Relaxed structures: C2/c Pd5B2(11-1) on P63/mmc MnSb(10-10)

1 cell of Pd5B2(11-1) on 2 of MnSb(10-10), with [011] along [1-21-3]; the film is strained by +3.5% and −4.2% in the plane and +0.9% along its normal. The learned potential PET-MAD placed the film on the substrate, for up to three pairs of terminations. DFT then relaxed up to 6 Å on each side of the interface, with the rest of the substrate held and the rest of the film rigid, and the same atoms of each slab alone.

The interface (16 B, 16 Mn, 40 Pd and 16 Sb atoms), relaxed in r2SCAN+rVV10:
88
Lattice="4.1246 5.7632 0 -4.1246 5.7632 0 0 0 40.96" pbc="T T F"
Sb 0 1.441 6.666
Sb 0 7.204 6.666
Mn -2.062 2.882 7.856
Mn 2.062 2.882 7.856
Mn -2.062 5.763 7.856
Mn 2.062 5.763 7.856
Sb 0 4.322 9.047
Sb 0 10.086 9.047
Sb -2.062 7.204 10.238
Sb 2.062 7.204 10.238
Mn 0 0 11.428
Mn 0 2.882 11.428
Mn 0 5.763 11.428
Mn 0 8.645 11.428
Sb -2.062 4.322 12.619
Sb 2.062 4.322 12.619
Sb 0 1.441 13.81
Sb 0 7.204 13.81
Mn -2.068 2.894 14.983
Mn -2.066 5.775 15.028
Mn 2.068 5.753 14.977
Mn -2.049 8.642 15.02
Sb 0.002 4.316 16.198
Sb 0.002 10.097 16.246
Sb 2.045 7.198 17.309
Sb -2.071 7.221 17.412
Mn -0.015 0.091 18.613
Mn -0.039 2.874 18.578
Mn -0.025 5.746 18.568
Mn 0.004 8.593 18.621
Sb -2.089 4.234 19.747
Sb 2.09 4.346 19.722
B -0.129 1.591 20.227
Pd 1.89 7.127 20.322
Pd -0.916 7.136 20.783
Pd -3.451 5.875 21.304
Pd 0.905 2.863 21.479
B 0.615 5.871 21.506
Pd -1.007 4.66 22.09
Pd 0.603 9.019 22.159
Pd 2.442 4.905 22.524
B -1.379 8.384 22.669
Pd -1.145 1.899 23.099
B 0.433 10.828 23.276
Pd 0.368 6.607 23.385
Pd -2.429 6.876 23.647
Pd 0.597 3.784 24.222
Pd -2.262 4.21 24.549
Pd -0.754 8.893 24.698
B 1.507 5.579 24.838
B -0.568 2.316 25.116
Pd 3.72 5.842 25.071
Pd 1.603 7.508 25.677
Pd -0.638 6.001 25.867
B -2.62 5.43 26.292
Pd 1.332 1.877 26.383
Pd 1.74 4.641 26.704
B -0.613 7.945 26.66
Pd -0.86 3.492 26.911
Pd 0.428 9.693 27.235
Pd 3.432 6.53 27.851
Pd 0.591 6.968 28.169
B 0.352 2.513 28.416
Pd -2.005 5.823 28.378
Pd -1.596 8.589 28.703
B 2.351 5.03 28.792
Pd 0.364 4.446 29.263
Pd -1.855 2.927 29.426
B 0.239 8.168 29.873
Pd 0.13 10.396 29.988
B -1.781 4.854 30.248
Pd 0.511 1.607 30.358
Pd 2.031 6.156 30.576
Pd -0.778 6.628 30.85
Pd 2.256 3.449 31.447
Pd -0.559 3.93 31.763
Pd 0.962 8.586 31.865
B 3.267 5.206 32.098
Pd -2.77 5.582 32.386
B 1.284 1.936 32.481
Pd -0.855 1.394 32.879
Pd 1.157 5.566 33.251
B -0.876 5.127 33.402
B 1.217 7.582 33.61
Pd -0.933 7.223 33.675
Pd -0.585 9.96 33.838
Pd 0.9 3.065 34.093
Pd -1.975 3.595 34.327

The strained slab of C2/c Pd5B2(11-1) alone (16 B and 40 Pd atoms), relaxed in r2SCAN+rVV10:
56
Lattice="4.1246 5.7632 0 -4.1246 5.7632 0 0 0 26.88" pbc="T T F"
Pd 1.763 6.934 6.633
Pd -1.016 7.053 6.926
Pd 0.37 0.556 7.105
Pd 1.156 3.26 7.097
B -0.717 2.445 7.229
B 0.73 5.343 7.48
Pd -1.159 4.478 7.782
Pd 0.571 9.019 8.047
B -1.387 8.437 8.452
Pd 2.609 4.908 8.65
B -3.437 5.196 8.826
Pd -1.26 1.91 9.113
Pd 0.348 6.454 9.213
Pd -2.424 6.938 9.48
Pd 0.566 3.787 10.112
Pd -2.288 4.26 10.389
Pd -0.738 8.84 10.621
B 1.613 5.561 10.679
Pd 3.78 5.864 10.978
B -0.504 2.298 11.094
Pd 1.605 7.502 11.559
Pd -0.628 6 11.725
B -2.597 5.43 12.175
Pd -2.77 7.64 12.266
B -0.59 7.945 12.544
Pd 1.763 4.641 12.587
Pd -0.836 3.492 12.795
Pd 0.452 9.693 13.118
Pd 3.455 6.53 13.734
Pd 0.615 6.968 14.052
B 0.375 2.513 14.299
Pd -1.982 5.823 14.261
Pd -1.573 8.588 14.587
B 2.375 5.029 14.675
Pd 0.388 4.446 15.146
Pd -1.831 2.926 15.309
B 0.263 8.168 15.756
Pd 0.154 10.396 15.872
B -1.758 4.854 16.131
Pd 0.535 1.606 16.241
Pd 2.055 6.156 16.459
Pd -0.755 6.628 16.734
Pd 2.279 3.449 17.33
Pd -0.536 3.93 17.646
Pd 0.985 8.586 17.749
B 3.29 5.206 17.982
Pd -2.747 5.582 18.269
B 1.307 1.936 18.365
Pd -0.832 1.394 18.762
Pd 1.18 5.566 19.134
B -0.853 5.127 19.285
B 1.24 7.582 19.493
Pd -0.91 7.223 19.558
Pd -0.562 9.96 19.721
Pd 0.923 3.065 19.976
Pd -1.951 3.595 20.21
